Relaxed point defects in Co6Al19 (C2/m)

Each is one defect in a periodic cell, named by the atoms that it adds and removes. Nearby atoms may have rearranged, and its site needn't be the most stable one. Unless it was free, the lattice is the bulk crystal's, which may come from another functional.

One interstitial P atom (Al76Co24P), relaxed in r2SCAN with the lattice free:
101
Lattice="-7.5018 4.0353 -0.0384 3.8124 -8.0767 -11.7067 -7.5032 -12.1085 -0.0454" pbc="T T T"
Al -3.697 -18.169 -11.745
Al -3.696 -14.128 -11.737
Co -5.112 -12.11 -11.581
Co -2.25 -8.09 -11.556
Co -2.267 -16.147 -11.528
Al -7.444 -12.125 -11.514
Co 2.397 -8.085 -11.541
Al 0.066 -8.072 -11.433
Al -6.064 -17.876 -10.489
Al -8.859 -14.363 -10.458
Al -6.074 -14.429 -10.487
Al -6.054 -9.82 -10.493
Al -6.046 -6.347 -10.491
Al -1.35 -13.906 -10.411
Al -1.349 -10.335 -10.413
Al -1.347 -5.834 -10.417
Al -3.972 -16.148 -9.751
Al -3.944 -8.089 -9.8
Al -3.384 -12.104 -9.718
Al -3.359 -4.056 -9.719
Al -5.932 -12.104 -9.286
Al 1.615 -8.097 -9.241
Al -8.929 -12.107 -9.034
Al -1.446 -8.094 -9.002
Al -7.407 -8.07 -8.604
Al -7.376 -16.17 -8.472
Co -7.428 -13.924 -8.519
Co -7.417 -10.292 -8.462
Co 0.111 -6.308 -8.483
Co 0.119 -9.882 -8.432
Al -9.801 -14.351 -7.876
Al -5.103 -14.281 -7.915
Al -9.803 -9.856 -7.854
Al -5.065 -9.882 -7.897
Al -5.041 -6.291 -7.902
Al -5.078 -1.877 -7.909
Al -2.3 -10.34 -7.812
Al -2.288 -5.854 -7.822
Co -3.472 -8.09 -7.458
Co -11.131 -12.105 -7.369
Co -3.939 -12.157 -7.259
Co -3.91 -4.009 -7.268
Al -6.483 -12.064 -6.866
Al -6.403 -4.107 -6.85
Al -7.546 -14.404 -6.204
Al -9.089 -12.041 -6.155
Al -7.461 -9.622 -6.173
Al -1.497 -8.17 -6.19
Al -7.419 -6.536 -6.182
Al 0 -5.812 -6.165
P -5.594 -16.151 -5.909
Al -2.098 -4.118 -5.656
Al -11.187 -10.347 -5.646
Al -3.769 -9.623 -5.629
Al -9.69 -7.989 -5.621
Al -3.726 -6.537 -5.638
Al -3.642 -1.755 -5.607
Al -4.785 -12.052 -4.961
Al -4.705 -4.095 -4.945
Co -7.248 -4.002 -4.552
Co -7.278 -12.15 -4.543
Co -7.716 -8.069 -4.353
Co -0.057 -4.054 -4.442
Al -8.899 -10.306 -3.989
Al -1.385 -6.303 -3.957
Al -8.887 -5.819 -3.999
Al -6.11 -14.282 -3.902
Al -6.147 -9.868 -3.909
Al -6.123 -6.277 -3.914
Al -6.085 -1.879 -3.896
Al -1.386 -1.808 -3.935
Co -11.306 -6.277 -3.38
Co -11.299 -9.851 -3.328
Co -3.77 -5.867 -3.349
Co -3.76 -2.235 -3.292
Al -3.812 0.011 -3.339
Al -3.78 -8.089 -3.207
Al -9.742 -8.065 -2.809
Al -2.259 -4.052 -2.777
Al -12.803 -8.062 -2.57
Al -5.255 -4.055 -2.525
Al -7.829 -12.103 -2.092
Al -7.804 -4.055 -2.093
Al -7.215 -0.012 -2.06
Al -7.243 -8.07 -2.011
Al -9.841 -10.325 -1.394
Al -9.839 -5.824 -1.398
Al -9.837 -2.253 -1.4
Al -2.329 -1.796 -1.353
Al -5.142 -9.812 -1.32
Al -5.133 -6.339 -1.318
Al -5.113 -1.73 -1.324
Al -5.124 1.717 -1.322
Al -11.253 -8.087 -0.378
Co -13.585 -8.074 -0.27
Co -8.938 -8.069 -0.255
Al -3.744 -4.034 -0.297
Co -8.921 -0.012 -0.283
Co -6.076 -4.049 -0.23
Al -7.491 -2.031 -0.074
Al -7.491 2.01 -0.067
